Relaxed structures: Pnma GeSe(100) on P21/c La2Si2O7(001)

6 cells of GeSe(100) on 2 of La2Si2O7(001), with [001] along [010]; the film is strained by −4.3% and −4.5% in the plane and +1.5% along its normal. The learned potential PET-MAD placed the film on the substrate, for up to three pairs of terminations. DFT then relaxed up to 6 Å on each side of the interface, with the rest of the substrate held and the rest of the film rigid, and the same atoms of each slab alone.

The strained slab of Pnma GeSe(100) alone (60 Ge and 60 Se atoms), relaxed in r2SCAN+rVV10:
120
Lattice="0 8.7458 0 -10.8486 0 0 0 0 38.4" pbc="T T F"
Ge -8.749 1.608 6.713
Ge -5.133 1.609 6.714
Ge -1.516 1.608 6.713
Ge -8.749 5.981 6.712
Ge -5.133 5.981 6.714
Ge -1.516 5.981 6.713
Se -10.556 4.245 6.893
Se -6.941 4.246 6.893
Se -3.324 4.246 6.893
Se -10.556 8.618 6.892
Se -6.94 8.619 6.893
Se -3.325 8.619 6.894
Se -8.742 2.05 9.216
Se -1.51 2.05 9.217
Se -5.126 2.051 9.217
Se -8.743 6.423 9.216
Se -5.127 6.423 9.217
Se -1.511 6.423 9.216
Ge -10.553 3.787 9.414
Ge -6.937 3.787 9.414
Ge -3.32 3.787 9.415
Ge -10.553 8.16 9.413
Ge -6.937 8.16 9.414
Ge -3.321 8.16 9.415
Ge -8.576 0.321 12.272
Ge -4.96 0.321 12.272
Ge -1.344 0.321 12.272
Ge -8.576 4.694 12.272
Ge -4.96 4.694 12.272
Ge -1.344 4.694 12.272
Se -10.384 2.046 12.534
Se -6.768 2.046 12.534
Se -3.152 2.046 12.534
Se -10.384 6.419 12.534
Se -6.768 6.419 12.534
Se -3.152 6.419 12.534
Se -8.578 4.235 14.816
Se -4.961 4.235 14.816
Se -1.345 4.235 14.816
Se -8.578 8.607 14.816
Se -4.961 8.607 14.816
Se -1.345 8.607 14.816
Ge -10.385 2.509 15.079
Ge -6.769 2.509 15.079
Ge -3.153 2.509 15.079
Ge -10.385 6.882 15.079
Ge -6.769 6.882 15.079
Ge -3.153 6.882 15.079
Ge -8.58 1.594 17.812
Ge -4.964 1.594 17.812
Ge -1.348 1.594 17.812
Ge -8.58 5.967 17.812
Ge -4.964 5.967 17.812
Ge -1.348 5.967 17.812
Se -10.389 4.242 18.075
Se -6.772 4.242 18.075
Se -3.156 4.242 18.075
Se -10.389 8.615 18.075
Se -6.772 8.615 18.075
Se -3.156 8.615 18.075
Se -8.581 2.056 20.356
Se -4.965 2.056 20.356
Se -1.349 2.056 20.356
Se -8.581 6.428 20.356
Se -4.965 6.428 20.356
Se -1.349 6.428 20.356
Ge -10.389 3.78 20.619
Ge -6.772 3.78 20.619
Ge -3.156 3.78 20.619
Ge -10.389 8.152 20.619
Ge -6.772 8.152 20.619
Ge -3.156 8.152 20.619
Ge -8.576 0.321 23.34
Ge -4.96 0.321 23.34
Ge -1.344 0.321 23.34
Ge -8.576 4.694 23.34
Ge -4.96 4.694 23.34
Ge -1.344 4.694 23.34
Se -10.384 2.046 23.602
Se -6.768 2.046 23.602
Se -3.152 2.046 23.602
Se -10.384 6.419 23.602
Se -6.768 6.419 23.602
Se -3.152 6.419 23.602
Se -8.578 4.235 25.884
Se -4.961 4.235 25.884
Se -1.345 4.235 25.884
Se -8.578 8.607 25.884
Se -4.961 8.607 25.884
Se -1.345 8.607 25.884
Ge -10.385 2.509 26.147
Ge -6.769 2.509 26.147
Ge -3.153 2.509 26.147
Ge -10.385 6.882 26.147
Ge -6.769 6.882 26.147
Ge -3.153 6.882 26.147
Ge -8.597 1.569 29.018
Ge -4.981 1.569 29.018
Ge -1.365 1.569 29.018
Ge -8.597 5.942 29.018
Ge -4.981 5.942 29.018
Ge -1.365 5.942 29.018
Se -10.402 4.21 29.212
Se -6.786 4.21 29.212
Se -3.17 4.21 29.212
Se -10.402 8.582 29.212
Se -6.786 8.582 29.212
Se -3.17 8.582 29.212
Se -8.592 2.033 31.537
Se -4.976 2.033 31.537
Se -1.359 2.033 31.537
Se -8.592 6.405 31.537
Se -4.976 6.405 31.537
Se -1.359 6.405 31.537
Ge -10.401 3.766 31.735
Ge -6.785 3.766 31.735
Ge -3.169 3.766 31.735
Ge -10.401 8.139 31.735
Ge -6.785 8.139 31.735
Ge -3.169 8.139 31.735

The interface (60 Ge, 24 La, 84 O, 60 Se and 24 Si atoms), relaxed in r2SCAN+rVV10:
252
Lattice="0 8.7458 0 -10.8486 0 0 0 0 60.48" pbc="T T F"
O -7.35 3.251 6.772
O -1.926 3.251 6.772
La -9.165 2.153 7.31
La -3.741 2.153 7.31
O -10.305 3.92 7.396
O -4.88 3.92 7.396
Si -6.441 4.219 7.715
Si -1.016 4.219 7.715
O -6.798 5.777 7.75
O -1.374 5.777 7.75
O -9.602 6.981 8.921
O -4.178 6.981 8.921
O -10.75 1.232 8.984
O -5.326 1.232 8.984
La -6.532 7.543 9.007
La -1.108 7.543 9.007
O -7.909 1.236 9.218
O -2.484 1.236 9.218
O -6.696 3.617 9.259
O -1.272 3.617 9.259
Si -6.564 2.062 9.684
Si -1.139 2.062 9.684
Si -9.378 6.635 10.463
Si -3.954 6.635 10.463
O -9.434 5.079 10.934
O -4.01 5.079 10.934
O -7.995 7.35 10.967
O -2.571 7.35 10.967
La -9.385 0.928 11.232
La -3.961 0.928 11.232
O -10.627 7.448 11.189
O -5.202 7.448 11.189
O -6.319 1.913 11.27
O -0.895 1.913 11.27
O -8.884 2.873 12.362
O -3.459 2.873 12.362
Si -9.274 4.435 12.425
Si -3.849 4.435 12.425
La -6.647 7.076 13.112
La -1.223 7.076 13.112
O -8.04 5.109 13.239
O -2.616 5.109 13.239
O -10.63 4.668 13.306
O -5.206 4.668 13.306
O -8.121 0.295 13.403
O -2.697 0.295 13.403
O -10.71 0.736 13.469
O -5.286 0.736 13.469
La -6.679 2.703 13.596
La -1.255 2.703 13.596
Si -9.477 0.062 14.283
Si -4.053 0.062 14.283
O -9.867 7.246 14.347
O -4.443 7.246 14.347
O -7.069 6.428 15.411
O -1.645 6.428 15.411
La -9.354 5.317 15.467
La -3.93 5.317 15.467
O -8.078 3.097 15.602
O -2.654 3.097 15.602
O -9.307 0.685 15.776
O -3.883 0.685 15.776
O -10.667 3.019 15.858
O -5.243 3.019 15.858
Si -9.303 2.225 16.282
Si -3.879 2.225 16.282
Si -6.782 6.52 16.994
Si -1.358 6.52 16.994
O -10.842 5.727 17.418
O -5.418 5.727 17.418
O -6.779 8.061 17.5
O -1.354 8.061 17.5
O -8.007 5.648 17.674
O -2.583 5.648 17.674
La -6.731 3.428 17.81
La -1.307 3.428 17.81
O -9.017 2.318 17.865
O -3.592 2.318 17.865
O -6.218 1.5 18.93
O -0.794 1.5 18.93
Si -6.608 8.684 18.994
Si -1.184 8.684 18.994
La -9.406 6.043 19.681
La -3.982 6.043 19.681
O -10.799 8.01 19.808
O -5.375 8.01 19.808
O -7.965 8.451 19.874
O -2.54 8.451 19.874
O -8.045 3.637 20.037
O -2.621 3.637 20.037
O -5.456 4.078 19.971
O -0.031 4.078 19.971
La -9.438 1.67 20.164
La -4.014 1.67 20.164
Si -6.808 4.279 20.877
Si -1.385 4.282 20.875
O -7.172 5.848 20.962
O -1.744 5.852 20.971
O -4.351 6.84 21.984
O -9.673 6.902 21.98
La -6.713 7.826 22.008
La -1.265 7.82 22.038
O -5.455 1.286 22.099
O -0.031 1.292 22.113
O -8.097 1.37 22.296
O -2.662 1.368 22.327
O -6.662 3.631 22.373
O -1.238 3.645 22.376
Si -6.716 2.07 22.833
Si -1.282 2.085 22.849
Si -9.464 6.704 23.561
Si -4.114 6.657 23.565
O -9.287 5.143 23.942
O -4.261 5.099 23.979
O -2.742 7.406 24.046
O -8.155 7.548 24.101
O -10.728 7.496 24.248
La -9.53 1.135 24.29
La -4.126 1.116 24.285
O -5.31 7.551 24.281
O -6.528 1.656 24.366
O -1.074 1.724 24.393
O -9.186 2.948 25.43
O -4.085 2.912 25.494
Si -9.481 4.511 25.454
Si -4.102 4.502 25.508
O -0.056 4.962 26.007
La -6.787 6.94 26.044
La -1.336 6.75 26.051
O -2.8 5.156 26.15
O -5.367 5.131 26.383
O -8.365 5.298 26.406
Ge -8.614 4.539 28.316
Ge -5.062 4.505 28.353
Ge -8.608 0.21 28.503
Ge -5.058 0.204 28.521
Ge -1.411 0.208 28.603
Se -10.435 1.867 28.741
Se -6.831 1.913 28.728
Ge -1.434 4.369 28.691
Se -3.234 1.861 28.773
Se -10.479 6.189 28.814
Se -3.207 6.198 28.86
Se -6.83 6.179 28.985
Se -8.64 8.4 30.985
Se -5.034 8.407 31.004
Se -1.406 8.402 31.049
Se -1.408 4.026 31.22
Se -8.645 4.065 31.225
Se -5.023 4.054 31.245
Ge -10.441 6.661 31.306
Ge -3.233 6.664 31.334
Ge -10.39 2.343 31.4
Ge -3.27 2.335 31.424
Ge -6.84 2.389 31.392
Ge -6.836 6.722 31.505
Ge -8.642 1.305 34.158
Ge -5.026 1.305 34.158
Ge -1.41 1.305 34.158
Ge -8.642 5.678 34.158
Ge -5.026 5.678 34.158
Ge -1.41 5.678 34.158
Se -10.45 3.953 34.421
Se -6.834 3.953 34.421
Se -3.218 3.953 34.421
Se -10.45 8.326 34.421
Se -6.834 8.326 34.421
Se -3.218 8.326 34.421
Se -8.643 1.765 36.702
Se -5.027 1.765 36.702
Se -1.411 1.765 36.702
Se -8.643 6.138 36.702
Se -5.027 6.138 36.702
Se -1.411 6.138 36.702
Ge -10.451 3.49 36.965
Ge -6.835 3.49 36.965
Ge -3.219 3.49 36.965
Ge -10.451 7.863 36.965
Ge -6.835 7.863 36.965
Ge -3.219 7.863 36.965
Ge -8.646 0.032 39.698
Ge -5.03 0.032 39.698
Ge -1.414 0.032 39.698
Ge -8.646 4.405 39.698
Ge -5.03 4.405 39.698
Ge -1.414 4.405 39.698
Se -10.454 1.757 39.961
Se -6.838 1.757 39.961
Se -3.222 1.757 39.961
Se -10.454 6.13 39.961
Se -6.838 6.13 39.961
Se -3.222 6.13 39.961
Se -8.647 3.944 42.242
Se -5.031 3.944 42.242
Se -1.415 3.944 42.242
Se -8.647 8.317 42.242
Se -5.031 8.317 42.242
Se -1.415 8.317 42.242
Ge -10.454 2.22 42.505
Ge -6.838 2.22 42.505
Ge -3.222 2.22 42.505
Ge -10.454 6.593 42.505
Ge -6.838 6.593 42.505
Ge -3.222 6.593 42.505
Ge -8.642 1.305 45.226
Ge -5.026 1.305 45.226
Ge -1.41 1.305 45.226
Ge -8.642 5.678 45.226
Ge -5.026 5.678 45.226
Ge -1.41 5.678 45.226
Se -10.45 3.953 45.489
Se -6.834 3.953 45.489
Se -3.218 3.953 45.489
Se -10.45 8.326 45.489
Se -6.834 8.326 45.489
Se -3.218 8.326 45.489
Se -8.643 1.765 47.77
Se -5.027 1.765 47.77
Se -1.411 1.765 47.77
Se -8.643 6.138 47.77
Se -5.027 6.138 47.77
Se -1.411 6.138 47.77
Ge -10.451 3.49 48.033
Ge -6.835 3.49 48.033
Ge -3.219 3.49 48.033
Ge -10.451 7.863 48.033
Ge -6.835 7.863 48.033
Ge -3.219 7.863 48.033
Ge -8.663 0.057 50.904
Ge -5.047 0.057 50.904
Ge -1.431 0.057 50.904
Ge -8.663 4.43 50.904
Ge -5.047 4.43 50.904
Ge -1.431 4.43 50.904
Se -10.468 1.79 51.099
Se -6.852 1.79 51.099
Se -3.236 1.79 51.099
Se -10.468 6.163 51.099
Se -6.852 6.163 51.099
Se -3.236 6.163 51.099
Se -8.658 3.967 53.423
Se -5.041 3.967 53.423
Se -1.425 3.967 53.423
Se -8.658 8.34 53.423
Se -5.041 8.34 53.423
Se -1.425 8.34 53.423
Ge -10.467 2.233 53.621
Ge -6.851 2.233 53.621
Ge -3.235 2.233 53.621
Ge -10.467 6.606 53.621
Ge -6.851 6.606 53.621
Ge -3.235 6.606 53.621
